Relaxed structures: Pnma Sr2Ge(010) on C2/c Y2SiO5(11-1)

1 cell of Sr2Ge(010) on 1 of Y2SiO5(11-1), with [100] along [1-10]; the film is strained by −0.1% and −2.2% in the plane and +0.8% along its normal. The learned potential PET-MAD placed the film on the substrate, for up to three pairs of terminations. DFT then relaxed up to 6 Å on each side of the interface, with the rest of the substrate held and the rest of the film rigid, and the same atoms of each slab alone.

The interface (18 Ge, 80 O, 16 Si, 36 Sr and 32 Y atoms), relaxed in r2SCAN+rVV10:
182
Lattice="7.9476 0 0 -0.1044 9.5448 0 0 0 60.48" pbc="T T F"
O 3.548 8.671 7.751
O 0.922 3.661 7.924
Y 4.084 6.621 8.071
O 2.619 1.518 8.527
O 5.452 4.922 8.544
Y 1.409 8.827 8.615
Si 1.235 2.329 8.772
O 0.156 1.09 8.85
O 2.191 6.558 8.954
Y 4.394 0.55 9.328
Y 0.463 5.214 9.385
O 7.532 7.509 9.385
O 5.329 2.5 9.895
Si 5.303 4.134 9.948
O 4.872 7.447 9.9
O 1.173 2.959 10.316
Si 6.354 7.928 10.436
O 2.545 8.983 10.449
O 6.093 9.52 10.66
O 6.704 4.426 10.804
O 3.997 4.655 10.791
Y 7.222 1.972 11.211
Y 3.17 6.748 11.308
O 1.357 5.557 11.469
Si 2.288 0.057 11.933
O 6.557 7.28 11.913
O 0.717 0.311 12.1
O 3.171 1.407 12.1
Y 2.388 3.555 12.051
Y 7.481 5.396 12.719
O 2.825 8.429 12.86
O 0.404 3.325 12.984
O 6.283 1.477 13.219
O 3.729 5.921 13.382
Y 7.011 8.903 13.462
Y 4.277 1.236 14.096
O 3.505 3.375 14.066
O 5.938 4.474 14.07
O 0.182 7.056 14.177
Si 4.364 4.738 14.309
O 5.174 8.804 14.673
Y 7.342 2.803 14.865
Y 3.345 7.6 14.921
O 2.602 0.195 15.227
O 7.853 0.328 15.389
O 0.321 4.816 15.577
Si 0.208 6.441 15.684
O 4.047 5.287 15.826
O 5.449 1.877 15.944
Si 1.341 0.723 16.085
O 1.228 2.347 16.192
O 1.644 6.836 16.38
O 6.895 6.968 16.542
Y 6.048 9.109 16.849
Y 2.155 4.36 16.905
O 4.218 7.904 17.096
Si 5.132 2.426 17.46
O 1.367 0.107 17.593
O 3.558 2.689 17.699
O 5.992 3.788 17.703
Y 5.219 5.928 17.673
Y 2.381 7.805 18.308
O 5.768 1.242 18.387
O 3.214 5.686 18.55
O 1.163 3.862 18.81
O 6.556 8.306 18.973
Y 1.995 1.744 19.053
Y 7.105 3.621 19.687
O 6.333 5.761 19.657
O 0.818 6.859 19.661
O 3.01 9.441 19.768
Si 7.192 7.123 19.9
O 0.159 1.645 20.264
Y 6.276 0.44 20.512
Y 2.222 5.189 20.456
O 5.43 2.58 20.818
O 2.732 2.713 20.98
O 3.148 7.202 21.168
Si 3.036 8.826 21.275
O 6.875 7.672 21.417
O 0.329 4.262 21.535
Si 4.168 3.108 21.676
O 4.056 4.732 21.783
O 4.472 9.221 21.971
O 1.775 9.353 22.133
Y 1.032 1.949 22.44
Y 4.982 6.745 22.496
O 7.15 0.744 22.687
Si 0.012 4.811 23.051
O 4.194 2.493 23.184
O 6.386 5.075 23.29
O 0.871 6.173 23.294
Y 0.099 8.313 23.264
Y 5.313 0.645 23.899
O 0.648 3.628 23.978
O 6.041 8.072 24.141
O 3.919 6.259 24.38
O 1.559 1.111 24.527
Y 4.801 4.171 24.577
O 3.654 9.201 25.232
O 5.745 2.307 25.341
Y 1.968 6.006 25.337
O 1.182 8.165 25.368
Si 2.106 9.513 25.49
O 3.033 4.009 25.912
Y 1.242 2.795 26.046
Y 5.074 7.597 26.138
O 5.616 5.203 26.411
O 6.285 0.06 26.569
O 0.382 4.905 26.641
Si 6.039 1.654 26.795
O 1.947 0.611 26.984
O 3.14 6.476 27.167
O 7.484 2.208 27.27
Si 6.959 5.43 27.347
O 6.967 7.054 27.512
O 4.864 2.092 27.836
Y 3.981 4.276 27.924
Y 0.067 8.989 27.878
O 4.298 8.411 28.344
O 2.267 3.041 28.634
Si 3.215 7.23 28.631
O 6.558 4.668 28.732
Y 3.317 0.854 28.912
O 1.848 7.994 29.096
Y 0.13 2.936 29.3
O 0.009 0.72 29.529
O 3.69 5.962 29.594
Sr 5.939 5.987 30.917
Sr 2.827 4.051 31.395
Sr 6.734 0.735 31.568
Ge 3.645 1.037 31.74
Sr 1.841 7.949 31.663
Ge 7.725 3.703 31.988
Ge 3.601 5.702 34.008
Sr 1.565 1.82 34.147
Sr 4.432 8.722 34.139
Ge 7.622 8.679 34.15
Sr 5.468 3.117 34.178
Sr 0.377 5.639 34.204
Sr 6.92 0.815 36.753
Ge 3.716 1.025 36.755
Ge 7.653 3.892 36.751
Sr 2.903 4.097 36.752
Sr 5.77 6.54 36.754
Sr 1.769 7.913 36.752
Sr 1.573 1.762 39.343
Sr 5.519 3.141 39.342
Sr 0.437 5.581 39.341
Ge 3.636 5.786 39.342
Ge 7.571 8.654 39.343
Sr 4.369 8.863 39.344
Sr 6.92 0.815 41.933
Ge 3.716 1.025 41.934
Ge 7.653 3.892 41.93
Sr 2.903 4.097 41.932
Sr 5.77 6.54 41.933
Sr 1.769 7.913 41.931
Sr 1.573 1.762 44.523
Sr 5.519 3.141 44.522
Sr 0.437 5.581 44.521
Ge 3.636 5.786 44.521
Ge 7.571 8.654 44.523
Sr 4.369 8.863 44.524
Sr 6.92 0.815 47.113
Ge 3.716 1.025 47.114
Ge 7.653 3.892 47.11
Sr 2.903 4.097 47.111
Sr 5.77 6.54 47.113
Sr 1.769 7.913 47.111
Sr 0.504 5.551 49.637
Sr 4.433 8.883 49.636
Sr 1.541 1.748 49.768
Sr 5.48 3.151 49.772
Ge 3.629 5.774 49.827
Ge 7.573 8.654 49.821
Sr 5.853 6.559 52.004
Sr 1.854 7.889 52.021
Ge 3.693 0.885 52.115
Ge 7.636 4.053 52.151
Sr 6.692 1.231 52.744
Sr 2.7 3.686 52.748

The strained slab of Pnma Sr2Ge(010) alone (18 Ge and 36 Sr atoms), relaxed in r2SCAN+rVV10:
54
Lattice="7.9476 0 0 -0.1044 9.5448 0 0 0 35.84" pbc="T T F"
Sr 6.667 1.181 7.069
Sr 2.675 3.625 7.081
Ge 7.599 4.005 7.712
Ge 3.659 0.814 7.751
Sr 5.8 6.521 7.887
Sr 1.799 7.809 7.873
Ge 3.596 5.719 10.038
Sr 1.497 1.676 10.07
Sr 5.44 3.097 10.064
Ge 7.541 8.579 10.058
Sr 0.469 5.484 10.227
Sr 4.402 8.827 10.232
Sr 6.889 0.753 12.749
Ge 7.622 3.83 12.746
Sr 2.873 4.036 12.748
Sr 5.739 6.479 12.749
Sr 1.739 7.851 12.748
Ge 3.685 0.963 12.75
Sr 1.543 1.7 15.339
Sr 5.488 3.08 15.338
Sr 0.407 5.52 15.337
Ge 3.606 5.724 15.338
Ge 7.541 8.592 15.339
Sr 4.338 8.801 15.34
Sr 6.889 0.753 17.929
Ge 3.685 0.963 17.93
Ge 7.622 3.83 17.926
Sr 2.873 4.036 17.927
Sr 5.739 6.479 17.929
Sr 1.739 7.851 17.927
Sr 1.543 1.7 20.519
Sr 5.488 3.08 20.517
Sr 0.407 5.52 20.516
Ge 3.606 5.724 20.517
Ge 7.541 8.592 20.518
Sr 4.338 8.801 20.52
Sr 6.889 0.753 23.109
Ge 3.685 0.963 23.11
Ge 7.622 3.83 23.106
Sr 2.873 4.036 23.107
Sr 5.739 6.479 23.109
Sr 1.739 7.851 23.107
Sr 0.473 5.489 25.633
Sr 4.403 8.821 25.631
Sr 1.51 1.686 25.764
Sr 5.449 3.09 25.768
Ge 3.598 5.713 25.823
Ge 7.543 8.592 25.817
Sr 5.823 6.497 28
Sr 1.823 7.827 28.017
Ge 3.663 0.824 28.111
Ge 7.606 3.991 28.146
Sr 6.661 1.17 28.74
Sr 2.67 3.624 28.744
